Relaxed surfaces of Mn4Sb2O9 (P-1)

Miller indices refer to the conventional cell with roughly a = 16.1 Å, b = 5.4 Å, c = 5.7 Å, alpha = 90.0°, beta = 62.0°, gamma = 120.0°. A slab's termination, or an adsorbate's site, needn't be the most stable one. Unless it was free, the lattice is the bulk crystal's, which may come from another functional.

A (001) slab with OH added as an adsorbate (HMn32O73Sb16, net moment 0.8 μB), relaxed in r2SCAN+U with the first 36 atoms held:
122
Lattice="5.3466 0 0 0.2796 27.7075 0 0 0 23.3214" pbc="T T F"
Mn 3.941 8.245 6.416
Mn 1.407 22.1 6.416
Mn 1.315 13.166 6.513
Mn 4.127 27.021 6.518
Mn 1.398 3.919 6.664
O 4.733 12.81 6.655
Mn 4.212 17.774 6.662
O 2.198 26.665 6.66
O 4.788 0.97 6.793
O 2.029 8.499 6.768
O 2.307 11.375 6.827
O 2.254 14.824 6.786
O 4.842 22.354 6.767
O 5.119 25.23 6.831
O 2.432 2.288 6.859
O 2.454 5.558 6.879
O 5.015 6.712 6.923
O 4.914 10.017 6.89
O 5.245 16.142 6.853
O 5.267 19.413 6.877
O 2.482 20.566 6.922
O 2.379 23.872 6.892
O 4.773 3.782 6.982
O 2.24 17.636 6.978
Mn 1.297 0.769 7.596
Mn 4.111 14.623 7.591
Sb 1.337 9.924 7.823
Sb 4.149 23.778 7.823
Sb 4.013 11.558 7.942
Sb 1.52 19.22 7.948
Sb 1.478 25.411 7.946
Sb 4.053 5.367 7.951
Sb 3.973 2.224 8.084
Sb 1.44 16.078 8.078
Mn 1.373 6.841 8.226
Mn 4.187 20.696 8.225
O 0.427 11.38 8.926
O 3.237 25.236 8.92
O 2.993 0.798 9.047
O 3.03 10.102 8.976
O 3.318 12.996 9.037
O 0.466 14.643 9.045
O 0.499 23.955 8.967
O 0.787 26.865 9.025
O 3.179 3.857 9.085
O 0.646 17.697 9.078
O 0.287 2.115 9.159
O 0.225 5.3 9.23
O 3.261 6.682 9.25
O 0.71 8.695 9.229
O 3.102 15.958 9.154
O 3.04 19.148 9.221
O 3.524 22.546 9.227
O 0.725 20.516 9.256
Mn 4.076 8.43 9.873
Mn 1.423 13.034 9.938
Mn 1.536 22.29 9.864
Mn 4.233 26.883 9.926
Mn 1.216 3.71 10.198
Mn 4.034 17.581 10.161
Mn 1.316 0.703 10.619
Mn 4.133 14.58 10.599
Mn 3.927 5.261 10.887
Mn 1.365 19.154 10.902
Mn 1.274 9.882 10.962
Mn 4.075 23.727 11.024
O 4.931 25.51 11.511
O 4.637 9.623 11.607
O 2.092 11.641 11.581
O 5.127 13.021 11.608
O 5.056 16.201 11.643
O 2.071 23.465 11.577
O 2.597 26.851 11.595
O 4.704 0.603 11.738
O 2.243 2.334 11.659
O 4.881 3.655 11.794
O 2.029 5.305 11.786
O 2.174 14.477 11.754
O 2.358 17.525 11.775
O 4.803 19.147 11.818
O 5.114 22.016 11.809
O 4.918 6.937 11.887
O 2.312 8.209 11.85
O 2.348 20.784 11.886
Mn 3.978 11.473 12.616
Mn 1.44 25.303 12.598
Sb 3.903 2.199 12.743
Sb 1.361 16.101 12.733
Sb 1.328 6.743 12.878
Sb 1.301 12.954 12.882
Sb 4.097 20.63 12.889
Sb 4.128 26.753 12.861
Sb 4.005 8.38 13.002
Sb 1.434 22.256 12.999
Mn 4.027 17.577 13.132
Mn 1.229 3.67 13.193
O 3.115 0.635 13.839
O 0.582 14.551 13.848
O 3.211 25.332 13.812
O 0.427 8.282 13.935
O 0.347 11.606 13.911
O 2.909 12.79 13.945
O 3.206 22.16 13.904
O 0.387 26.612 13.927
O 0.101 2.172 13.971
O 3.062 3.459 14.025
O 3.038 6.92 13.989
O 2.923 16.099 13.953
O 0.491 17.36 13.993
O 0.463 20.795 13.994
O 0.631 23.688 13.963
O 3.311 9.81 14.056
Mn 3.946 14.445 14.143
O 3.376 19.333 14.142
Mn 1.143 0.541 14.19
O 0.601 5.482 14.15
Mn 4.02 5.111 14.298
Mn 1.397 10.051 14.414
Mn 1.445 19.024 14.362
Mn 4.185 23.918 14.767
O 3.505 23.98 16.471
H 2.648 24.398 16.588

A (001) slab with OH added as an adsorbate (HMn32O73Sb16, net moment 1 μB), relaxed in r2SCAN+U with the first 36 atoms held:
122
Lattice="5.3466 0 0 0.2796 27.7075 0 0 0 23.3214" pbc="T T F"
Mn 3.941 8.245 6.416
Mn 1.407 22.1 6.416
Mn 1.315 13.166 6.513
Mn 4.127 27.021 6.518
Mn 1.398 3.919 6.664
O 4.733 12.81 6.655
Mn 4.212 17.774 6.662
O 2.198 26.665 6.66
O 4.788 0.97 6.793
O 2.029 8.499 6.768
O 2.307 11.375 6.827
O 2.254 14.824 6.786
O 4.842 22.354 6.767
O 5.119 25.23 6.831
O 2.432 2.288 6.859
O 2.454 5.558 6.879
O 5.015 6.712 6.923
O 4.914 10.017 6.89
O 5.245 16.142 6.853
O 5.267 19.413 6.877
O 2.482 20.566 6.922
O 2.379 23.872 6.892
O 4.773 3.782 6.982
O 2.24 17.636 6.978
Mn 1.297 0.769 7.596
Mn 4.111 14.623 7.591
Sb 1.337 9.924 7.823
Sb 4.149 23.778 7.823
Sb 4.013 11.558 7.942
Sb 1.52 19.22 7.948
Sb 1.478 25.411 7.946
Sb 4.053 5.367 7.951
Sb 3.973 2.224 8.084
Sb 1.44 16.078 8.078
Mn 1.373 6.841 8.226
Mn 4.187 20.696 8.225
O 0.427 11.381 8.926
O 3.238 25.234 8.923
O 2.994 0.796 9.049
O 3.03 10.103 8.976
O 3.317 12.996 9.036
O 0.466 14.646 9.046
O 0.498 23.954 8.968
O 0.792 26.861 9.03
O 3.177 3.854 9.084
O 0.646 17.7 9.079
O 0.287 2.112 9.16
O 0.224 5.299 9.229
O 3.26 6.682 9.248
O 0.709 8.696 9.228
O 3.101 15.961 9.156
O 3.039 19.15 9.221
O 3.522 22.547 9.228
O 0.723 20.519 9.254
Mn 4.075 8.429 9.873
Mn 1.421 13.034 9.937
Mn 1.534 22.286 9.858
Mn 4.24 26.889 9.924
Mn 1.208 3.714 10.217
Mn 4.027 17.58 10.172
Mn 1.323 0.71 10.615
Mn 4.13 14.579 10.601
Mn 3.923 5.26 10.886
Mn 1.36 19.144 10.896
Mn 1.272 9.883 10.959
Mn 4.071 23.732 11.01
O 4.928 25.508 11.508
O 4.636 9.626 11.605
O 2.087 11.642 11.579
O 5.122 13.02 11.606
O 5.051 16.202 11.647
O 2.066 23.465 11.581
O 2.595 26.852 11.61
O 4.709 0.598 11.737
O 2.241 2.324 11.67
O 4.875 3.652 11.781
O 2.027 5.31 11.782
O 2.311 8.212 11.846
O 2.169 14.476 11.754
O 2.349 17.523 11.775
O 4.804 19.155 11.811
O 5.105 22.023 11.807
O 4.916 6.939 11.884
O 2.341 20.786 11.888
Mn 3.973 11.472 12.615
Mn 1.441 25.308 12.578
Sb 3.907 2.205 12.743
Sb 1.356 16.098 12.736
Sb 1.327 6.747 12.873
Sb 1.295 12.953 12.881
Sb 4.095 20.627 12.881
Sb 4.137 26.757 12.86
Sb 4.004 8.383 13
Sb 1.422 22.253 12.994
Mn 4.025 17.571 13.149
Mn 1.232 3.676 13.228
O 3.126 0.628 13.844
O 0.574 14.548 13.847
O 3.226 25.319 13.812
O 0.426 8.287 13.931
O 0.341 11.606 13.91
O 2.902 12.785 13.945
O 3.199 22.164 13.901
O 0.396 26.603 13.925
O 0.1 2.161 13.971
O 3.084 3.46 14.035
O 3.036 6.925 13.985
O 2.912 16.086 13.959
O 0.496 17.36 14
O 0.456 20.801 13.997
O 0.601 23.688 13.958
O 3.309 9.812 14.054
Mn 3.94 14.437 14.147
O 3.376 19.342 14.144
Mn 1.152 0.543 14.156
O 0.602 5.494 14.154
Mn 4.021 5.121 14.296
Mn 1.395 10.053 14.412
Mn 1.443 19.025 14.355
Mn 4.168 23.901 14.727
O 3.361 23.974 16.352
H 2.584 24.536 16.429

A (001) slab with O added as an adsorbate (Mn32O73Sb16, net moment 2 μB), relaxed in r2SCAN+U with the first 36 atoms held:
121
Lattice="5.3466 0 0 0.2796 27.7075 0 0 0 23.3214" pbc="T T F"
Mn 3.941 8.245 6.416
Mn 1.407 22.1 6.416
Mn 1.315 13.166 6.513
Mn 4.127 27.021 6.518
Mn 1.398 3.919 6.664
O 4.733 12.81 6.655
Mn 4.212 17.774 6.662
O 2.198 26.665 6.66
O 4.788 0.97 6.793
O 2.029 8.499 6.768
O 2.307 11.375 6.827
O 2.254 14.824 6.786
O 4.842 22.354 6.767
O 5.119 25.23 6.831
O 2.432 2.288 6.859
O 2.454 5.558 6.879
O 5.015 6.712 6.923
O 4.914 10.017 6.89
O 5.245 16.142 6.853
O 5.267 19.413 6.877
O 2.482 20.566 6.922
O 2.379 23.872 6.892
O 4.773 3.782 6.982
O 2.24 17.636 6.978
Mn 1.297 0.769 7.596
Mn 4.111 14.623 7.591
Sb 1.337 9.924 7.823
Sb 4.149 23.778 7.823
Sb 4.013 11.558 7.942
Sb 1.52 19.22 7.948
Sb 1.478 25.411 7.946
Sb 4.053 5.367 7.951
Sb 3.973 2.224 8.084
Sb 1.44 16.078 8.078
Mn 1.373 6.841 8.226
Mn 4.187 20.696 8.225
O 0.427 11.376 8.927
O 3.239 25.237 8.925
O 3.03 10.098 8.974
O 3.314 12.993 9.033
O 0.463 14.648 9.046
O 0.497 23.958 8.972
O 0.802 26.86 9.037
O 2.996 0.797 9.056
O 3.176 3.85 9.085
O 0.642 17.706 9.076
O 0.288 2.111 9.163
O 0.224 5.295 9.23
O 0.708 8.69 9.225
O 3.101 15.964 9.155
O 3.037 19.157 9.224
O 0.72 20.528 9.247
O 3.52 22.553 9.229
O 3.259 6.675 9.252
Mn 4.072 8.432 9.869
Mn 1.421 13.042 9.939
Mn 1.534 22.279 9.851
Mn 4.248 26.892 9.905
Mn 1.209 3.719 10.218
Mn 4.01 17.581 10.213
Mn 1.333 0.718 10.611
Mn 4.128 14.594 10.613
Mn 3.923 5.264 10.89
Mn 1.358 19.128 10.893
Mn 1.267 9.882 10.958
Mn 4.068 23.736 10.989
O 4.932 25.514 11.493
O 4.63 9.617 11.599
O 2.075 11.636 11.576
O 5.109 13.015 11.598
O 2.062 23.488 11.574
O 2.603 26.846 11.628
O 4.711 0.599 11.733
O 2.246 2.313 11.684
O 2.154 14.468 11.744
O 5.042 16.211 11.666
O 4.877 3.648 11.786
O 2.026 5.299 11.791
O 2.311 8.201 11.844
O 2.335 17.521 11.76
O 4.812 19.187 11.797
O 5.108 22.051 11.801
O 4.915 6.928 11.891
O 2.347 20.807 11.875
Mn 1.455 25.318 12.531
Mn 3.961 11.474 12.601
Sb 1.358 16.106 12.742
Sb 3.913 2.208 12.75
Sb 4.165 26.767 12.846
Sb 1.327 6.746 12.877
Sb 1.282 12.956 12.876
Sb 4.102 20.637 12.869
Sb 4.002 8.381 12.999
Sb 1.428 22.257 12.973
Mn 1.237 3.678 13.236
Mn 4.027 17.572 13.23
O 0.559 14.543 13.843
O 3.292 25.253 13.791
O 3.143 0.605 13.859
O 0.427 8.286 13.928
O 0.323 11.603 13.899
O 2.883 12.765 13.944
O 3.199 22.215 13.879
O 0.589 23.725 13.919
O 0.424 26.594 13.904
O 0.108 2.149 13.973
O 3.091 3.45 14.047
O 3.035 6.919 13.987
O 2.9 16.044 13.964
O 0.545 17.374 14.025
O 0.462 20.835 13.991
O 3.305 9.803 14.054
Mn 1.167 0.542 14.187
O 0.602 5.489 14.159
Mn 3.932 14.411 14.159
O 3.379 19.389 14.154
Mn 4.02 5.123 14.305
Mn 1.393 10.068 14.406
Mn 1.451 19.043 14.358
Mn 4.233 23.923 14.654
O 4.021 23.695 16.212

A (001) slab with O2H added as an adsorbate (HMn32O74Sb16, net moment 1 μB), relaxed in r2SCAN+U with the first 36 atoms held:
123
Lattice="5.3466 0 0 0.2796 27.7075 0 0 0 23.3214" pbc="T T F"
Mn 3.941 8.245 6.416
Mn 1.407 22.1 6.416
Mn 1.315 13.166 6.513
Mn 4.127 27.021 6.518
Mn 1.398 3.919 6.664
O 4.733 12.81 6.655
Mn 4.212 17.774 6.662
O 2.198 26.665 6.66
O 4.788 0.97 6.793
O 2.029 8.499 6.768
O 2.307 11.375 6.827
O 2.254 14.824 6.786
O 4.842 22.354 6.767
O 5.119 25.23 6.831
O 2.432 2.288 6.859
O 2.454 5.558 6.879
O 5.015 6.712 6.923
O 4.914 10.017 6.89
O 5.245 16.142 6.853
O 5.267 19.413 6.877
O 2.482 20.566 6.922
O 2.379 23.872 6.892
O 4.773 3.782 6.982
O 2.24 17.636 6.978
Mn 1.297 0.769 7.596
Mn 4.111 14.623 7.591
Sb 1.337 9.924 7.823
Sb 4.149 23.778 7.823
Sb 4.013 11.558 7.942
Sb 1.52 19.22 7.948
Sb 1.478 25.411 7.946
Sb 4.053 5.367 7.951
Sb 3.973 2.224 8.084
Sb 1.44 16.078 8.078
Mn 1.373 6.841 8.226
Mn 4.187 20.696 8.225
O 0.426 11.377 8.927
O 3.238 25.233 8.927
O 3.03 10.099 8.974
O 3.314 12.994 9.033
O 0.462 14.647 9.045
O 0.498 23.956 8.969
O 0.8 26.862 9.033
O 2.998 0.796 9.055
O 3.176 3.85 9.085
O 0.64 17.707 9.077
O 0.288 2.111 9.162
O 0.224 5.295 9.23
O 0.707 8.69 9.225
O 3.099 15.964 9.157
O 3.038 19.157 9.224
O 3.525 22.551 9.23
O 3.259 6.676 9.252
O 0.721 20.527 9.252
Mn 1.539 22.284 9.841
Mn 4.072 8.43 9.869
Mn 1.419 13.039 9.937
Mn 4.249 26.892 9.91
Mn 1.21 3.716 10.219
Mn 4 17.578 10.217
Mn 1.334 0.713 10.608
Mn 4.124 14.586 10.608
Mn 3.924 5.259 10.888
Mn 1.338 19.127 10.892
Mn 1.266 9.876 10.959
Mn 4.061 23.749 10.995
O 4.951 25.515 11.485
O 4.63 9.614 11.6
O 2.074 11.633 11.573
O 5.106 13.01 11.597
O 2.053 23.466 11.565
O 2.614 26.847 11.619
O 4.73 0.597 11.745
O 2.247 2.308 11.687
O 2.151 14.464 11.744
O 5.033 16.206 11.662
O 4.877 3.647 11.789
O 2.027 5.297 11.788
O 2.311 8.199 11.845
O 2.319 17.525 11.768
O 4.802 19.19 11.825
O 5.068 22.057 11.833
O 4.917 6.926 11.888
O 2.322 20.787 11.904
Mn 1.47 25.312 12.549
Mn 3.959 11.466 12.602
Sb 1.347 16.096 12.741
Sb 3.916 2.201 12.754
Sb 4.17 26.751 12.847
Sb 1.328 6.741 12.876
Sb 1.278 12.947 12.874
Sb 4.077 20.635 12.899
Sb 4.003 8.375 12.999
Sb 1.403 22.259 12.975
Mn 1.238 3.675 13.234
Mn 4.013 17.568 13.236
O 0.554 14.534 13.84
O 3.305 25.247 13.776
O 3.151 0.599 13.855
O 0.427 8.282 13.929
O 0.322 11.593 13.898
O 2.88 12.758 13.943
O 3.155 22.196 13.921
O 0.636 23.735 13.949
O 0.426 26.59 13.917
O 0.106 2.158 13.983
O 3.087 3.445 14.049
O 3.037 6.913 13.985
O 2.888 16.038 13.965
O 0.527 17.353 14.03
O 0.44 20.84 14.014
Mn 1.171 0.547 14.126
O 3.305 9.798 14.055
Mn 3.925 14.408 14.145
O 0.604 5.488 14.16
O 3.362 19.378 14.183
Mn 4.023 5.114 14.299
Mn 1.426 19.033 14.305
Mn 1.393 10.058 14.407
Mn 4.246 23.894 14.705
O 4.566 23.077 16.34
H 2.657 22.946 16.447
O 3.278 23.692 16.525

A (001) slab with O2H added as an adsorbate (HMn32O74Sb16, net moment 1 μB), relaxed in r2SCAN+U with the first 36 atoms held:
123
Lattice="5.3466 0 0 0.2796 27.7075 0 0 0 23.3214" pbc="T T F"
Mn 3.941 8.245 6.416
Mn 1.407 22.1 6.416
Mn 1.315 13.166 6.513
Mn 4.127 27.021 6.518
Mn 1.398 3.919 6.664
O 4.733 12.81 6.655
Mn 4.212 17.774 6.662
O 2.198 26.665 6.66
O 4.788 0.97 6.793
O 2.029 8.499 6.768
O 2.307 11.375 6.827
O 2.254 14.824 6.786
O 4.842 22.354 6.767
O 5.119 25.23 6.831
O 2.432 2.288 6.859
O 2.454 5.558 6.879
O 5.015 6.712 6.923
O 4.914 10.017 6.89
O 5.245 16.142 6.853
O 5.267 19.413 6.877
O 2.482 20.566 6.922
O 2.379 23.872 6.892
O 4.773 3.782 6.982
O 2.24 17.636 6.978
Mn 1.297 0.769 7.596
Mn 4.111 14.623 7.591
Sb 1.337 9.924 7.823
Sb 4.149 23.778 7.823
Sb 4.013 11.558 7.942
Sb 1.52 19.22 7.948
Sb 1.478 25.411 7.946
Sb 4.053 5.367 7.951
Sb 3.973 2.224 8.084
Sb 1.44 16.078 8.078
Mn 1.373 6.841 8.226
Mn 4.187 20.696 8.225
O 0.427 11.376 8.928
O 3.239 25.238 8.924
O 3.03 10.098 8.975
O 3.314 12.993 9.033
O 0.462 14.647 9.046
O 0.497 23.959 8.97
O 0.801 26.863 9.033
O 2.998 0.797 9.057
O 3.176 3.85 9.085
O 0.641 17.706 9.077
O 0.289 2.112 9.162
O 0.224 5.296 9.23
O 0.708 8.69 9.225
O 3.099 15.965 9.158
O 3.037 19.157 9.225
O 0.721 20.528 9.248
O 3.523 22.553 9.23
O 3.259 6.676 9.252
Mn 4.071 8.431 9.867
Mn 1.42 13.042 9.937
Mn 1.538 22.282 9.851
Mn 4.249 26.89 9.909
Mn 1.208 3.719 10.221
Mn 4.003 17.584 10.219
Mn 1.332 0.717 10.606
Mn 4.125 14.593 10.61
Mn 3.923 5.264 10.887
Mn 1.347 19.133 10.891
Mn 1.267 9.882 10.956
Mn 4.068 23.738 11.001
O 4.933 25.522 11.487
O 4.631 9.617 11.599
O 2.076 11.636 11.575
O 5.109 13.015 11.596
O 2.061 23.476 11.567
O 2.595 26.856 11.634
O 4.722 0.599 11.745
O 2.245 2.313 11.688
O 2.154 14.469 11.746
O 5.034 16.211 11.668
O 4.876 3.652 11.786
O 2.027 5.3 11.791
O 2.31 8.203 11.845
O 2.325 17.529 11.769
O 4.808 19.185 11.815
O 5.095 22.044 11.805
O 4.914 6.928 11.891
O 2.333 20.795 11.893
Mn 1.449 25.309 12.544
Mn 3.961 11.473 12.601
Sb 1.351 16.104 12.743
Sb 3.914 2.209 12.754
Sb 4.159 26.761 12.849
Sb 1.326 6.747 12.876
Sb 1.281 12.954 12.874
Sb 4.092 20.64 12.881
Sb 4.002 8.382 12.999
Sb 1.416 22.264 12.977
Mn 1.237 3.68 13.239
Mn 4.019 17.575 13.241
O 0.556 14.539 13.841
O 3.273 25.268 13.784
O 3.148 0.61 13.859
O 0.426 8.286 13.929
O 0.322 11.601 13.898
O 2.882 12.763 13.943
O 3.184 22.205 13.898
O 0.582 23.725 13.913
O 0.409 26.588 13.925
O 0.106 2.16 13.979
O 3.09 3.454 14.049
O 3.035 6.922 13.988
O 2.893 16.044 13.966
O 0.535 17.363 14.032
O 0.452 20.84 14.006
Mn 1.166 0.542 14.108
O 3.306 9.804 14.056
Mn 3.929 14.412 14.146
O 0.604 5.492 14.161
O 3.375 19.387 14.17
Mn 4.021 5.125 14.294
Mn 1.441 19.042 14.302
Mn 1.394 10.065 14.401
Mn 4.2 23.93 14.713
O 3.394 24.107 16.381
O 4.46 23.159 16.627
H 5.141 23.7 17.065

A (001) slab with O2H added as an adsorbate (HMn32O74Sb16, net moment 1 μB), relaxed in r2SCAN+U with the first 36 atoms held:
123
Lattice="5.3466 0 0 0.2796 27.7075 0 0 0 23.3214" pbc="T T F"
Mn 3.941 8.245 6.416
Mn 1.407 22.1 6.416
Mn 1.315 13.166 6.513
Mn 4.127 27.021 6.518
Mn 1.398 3.919 6.664
O 4.733 12.81 6.655
Mn 4.212 17.774 6.662
O 2.198 26.665 6.66
O 4.788 0.97 6.793
O 2.029 8.499 6.768
O 2.307 11.375 6.827
O 2.254 14.824 6.786
O 4.842 22.354 6.767
O 5.119 25.23 6.831
O 2.432 2.288 6.859
O 2.454 5.558 6.879
O 5.015 6.712 6.923
O 4.914 10.017 6.89
O 5.245 16.142 6.853
O 5.267 19.413 6.877
O 2.482 20.566 6.922
O 2.379 23.872 6.892
O 4.773 3.782 6.982
O 2.24 17.636 6.978
Mn 1.297 0.769 7.596
Mn 4.111 14.623 7.591
Sb 1.337 9.924 7.823
Sb 4.149 23.778 7.823
Sb 4.013 11.558 7.942
Sb 1.52 19.22 7.948
Sb 1.478 25.411 7.946
Sb 4.053 5.367 7.951
Sb 3.973 2.224 8.084
Sb 1.44 16.078 8.078
Mn 1.373 6.841 8.226
Mn 4.187 20.696 8.225
O 0.426 11.376 8.927
O 3.239 25.233 8.927
O 3.03 10.099 8.974
O 3.313 12.994 9.033
O 0.462 14.648 9.045
O 0.498 23.955 8.968
O 0.8 26.86 9.033
O 2.997 0.797 9.054
O 3.177 3.851 9.086
O 0.64 17.707 9.077
O 0.288 2.112 9.161
O 0.224 5.295 9.23
O 0.708 8.69 9.225
O 3.098 15.965 9.158
O 3.036 19.157 9.225
O 3.524 22.551 9.23
O 3.259 6.676 9.251
O 0.72 20.528 9.25
Mn 1.54 22.283 9.843
Mn 4.071 8.43 9.868
Mn 1.418 13.039 9.936
Mn 4.248 26.894 9.911
Mn 1.209 3.714 10.218
Mn 4.002 17.58 10.217
Mn 1.337 0.71 10.612
Mn 4.123 14.586 10.609
Mn 3.925 5.257 10.887
Mn 1.34 19.128 10.89
Mn 1.266 9.875 10.958
Mn 4.062 23.754 10.992
O 4.962 25.511 11.491
O 4.63 9.612 11.6
O 2.074 11.631 11.573
O 5.106 13.009 11.595
O 2.057 23.47 11.568
O 2.627 26.841 11.611
O 4.729 0.596 11.738
O 2.251 2.308 11.686
O 2.149 14.464 11.743
O 5.031 16.206 11.663
O 4.88 3.646 11.788
O 2.03 5.297 11.791
O 2.31 8.199 11.846
O 2.317 17.525 11.77
O 4.801 19.191 11.819
O 5.07 22.06 11.832
O 4.916 6.923 11.891
O 2.323 20.792 11.895
Mn 3.958 11.466 12.601
Mn 1.48 25.314 12.553
Sb 1.345 16.095 12.741
Sb 3.92 2.199 12.751
Sb 4.179 26.749 12.847
Sb 1.327 6.74 12.877
Sb 1.277 12.947 12.873
Sb 4.077 20.636 12.893
Sb 4.003 8.375 13
Sb 1.404 22.261 12.974
Mn 1.243 3.673 13.235
Mn 4.011 17.566 13.237
O 0.551 14.532 13.84
O 3.317 25.25 13.781
O 3.156 0.596 13.854
O 0.426 8.28 13.93
O 0.32 11.594 13.898
O 2.879 12.758 13.942
O 3.154 22.19 13.92
O 0.437 26.597 13.916
O 0.112 2.153 13.978
O 3.093 3.441 14.049
O 3.036 6.914 13.988
O 2.886 16.036 13.965
O 0.525 17.352 14.03
O 0.441 20.838 14.008
O 0.64 23.735 13.954
O 3.305 9.798 14.055
Mn 1.18 0.549 14.155
O 0.605 5.484 14.16
Mn 3.924 14.407 14.15
O 3.362 19.378 14.176
Mn 4.022 5.115 14.293
Mn 1.427 19.032 14.299
Mn 1.392 10.059 14.404
Mn 4.25 23.89 14.711
H 2.652 22.846 16.342
O 4.556 23.039 16.333
O 3.243 23.605 16.499

A (001) slab with OH added as an adsorbate (HMn32O73Sb16, net moment 1 μB), relaxed in r2SCAN+U with the first 36 atoms held:
122
Lattice="5.3466 0 0 0.2796 27.7075 0 0 0 23.3214" pbc="T T F"
Mn 3.941 8.245 6.416
Mn 1.407 22.1 6.416
Mn 1.315 13.166 6.513
Mn 4.127 27.021 6.518
Mn 1.398 3.919 6.664
O 4.733 12.81 6.655
Mn 4.212 17.774 6.662
O 2.198 26.665 6.66
O 4.788 0.97 6.793
O 2.029 8.499 6.768
O 2.307 11.375 6.827
O 2.254 14.824 6.786
O 4.842 22.354 6.767
O 5.119 25.23 6.831
O 2.432 2.288 6.859
O 2.454 5.558 6.879
O 5.015 6.712 6.923
O 4.914 10.017 6.89
O 5.245 16.142 6.853
O 5.267 19.413 6.877
O 2.482 20.566 6.922
O 2.379 23.872 6.892
O 4.773 3.782 6.982
O 2.24 17.636 6.978
Mn 1.297 0.769 7.596
Mn 4.111 14.623 7.591
Sb 1.337 9.924 7.823
Sb 4.149 23.778 7.823
Sb 4.013 11.558 7.942
Sb 1.52 19.22 7.948
Sb 1.478 25.411 7.946
Sb 4.053 5.367 7.951
Sb 3.973 2.224 8.084
Sb 1.44 16.078 8.078
Mn 1.373 6.841 8.226
Mn 4.187 20.696 8.225
O 0.427 11.375 8.927
O 3.239 25.227 8.928
O 2.987 0.8 9.043
O 3.03 10.098 8.975
O 3.316 12.993 9.035
O 0.464 14.646 9.044
O 0.495 23.954 8.978
O 0.777 26.849 9.036
O 3.181 3.859 9.084
O 0.644 17.705 9.077
O 0.282 2.114 9.166
O 0.223 5.302 9.235
O 0.709 8.69 9.226
O 3.101 15.963 9.155
O 3.039 19.153 9.226
O 0.729 20.534 9.25
O 3.523 22.545 9.226
O 3.26 6.68 9.252
Mn 4.073 8.433 9.867
Mn 1.422 13.039 9.937
Mn 1.543 22.288 9.872
Mn 4.222 26.89 9.925
Mn 1.219 3.72 10.199
Mn 4.024 17.577 10.21
Mn 1.312 0.713 10.638
Mn 4.133 14.585 10.609
Mn 3.926 5.267 10.881
Mn 1.39 19.134 10.888
Mn 1.271 9.874 10.96
Mn 4.087 23.747 10.955
O 2.614 26.821 11.54
O 2.234 2.374 11.626
O 4.636 9.608 11.603
O 2.085 11.625 11.574
O 5.119 13.005 11.595
O 2.107 23.483 11.601
O 4.918 25.482 11.593
O 4.634 0.616 11.692
O 2.165 14.455 11.739
O 5.055 16.198 11.66
O 4.872 3.664 11.807
O 2.04 5.304 11.801
O 2.347 17.517 11.767
O 4.842 19.178 11.79
O 4.915 6.918 11.905
O 2.31 8.2 11.856
O 2.381 20.798 11.898
O 5.127 22.076 11.85
Mn 3.97 11.465 12.6
Mn 1.454 25.347 12.6
Sb 3.88 2.21 12.71
Sb 1.371 16.089 12.736
Sb 1.329 6.74 12.888
Sb 1.292 12.941 12.873
Sb 4.142 20.617 12.88
Sb 4.104 26.809 12.859
Sb 4.004 8.376 13.006
Sb 1.471 22.257 13.003
Mn 1.242 3.662 13.222
Mn 4.045 17.548 13.227
O 2.96 0.666 13.782
O 0.572 14.528 13.839
O 0.136 2.079 13.903
O 0.427 8.276 13.941
O 0.332 11.591 13.899
O 2.893 12.753 13.943
O 3.24 22.154 13.936
O 3.177 25.473 13.917
O 0.421 26.725 13.865
O 3.107 3.438 14.046
O 3.035 6.922 14.001
O 2.913 16.024 13.96
O 0.557 17.346 14.026
O 0.5 20.804 13.997
O 3.312 9.802 14.06
O 0.783 23.69 14.054
O 0.612 5.469 14.162
Mn 3.946 14.395 14.156
O 3.42 19.36 14.162
Mn 4.022 5.126 14.274
Mn 1.489 19.009 14.307
Mn 1.398 10.054 14.41
Mn 4.216 23.914 14.429
Mn 1.093 0.579 14.559
O 0.501 0.64 16.245
H 5.059 1.187 16.344
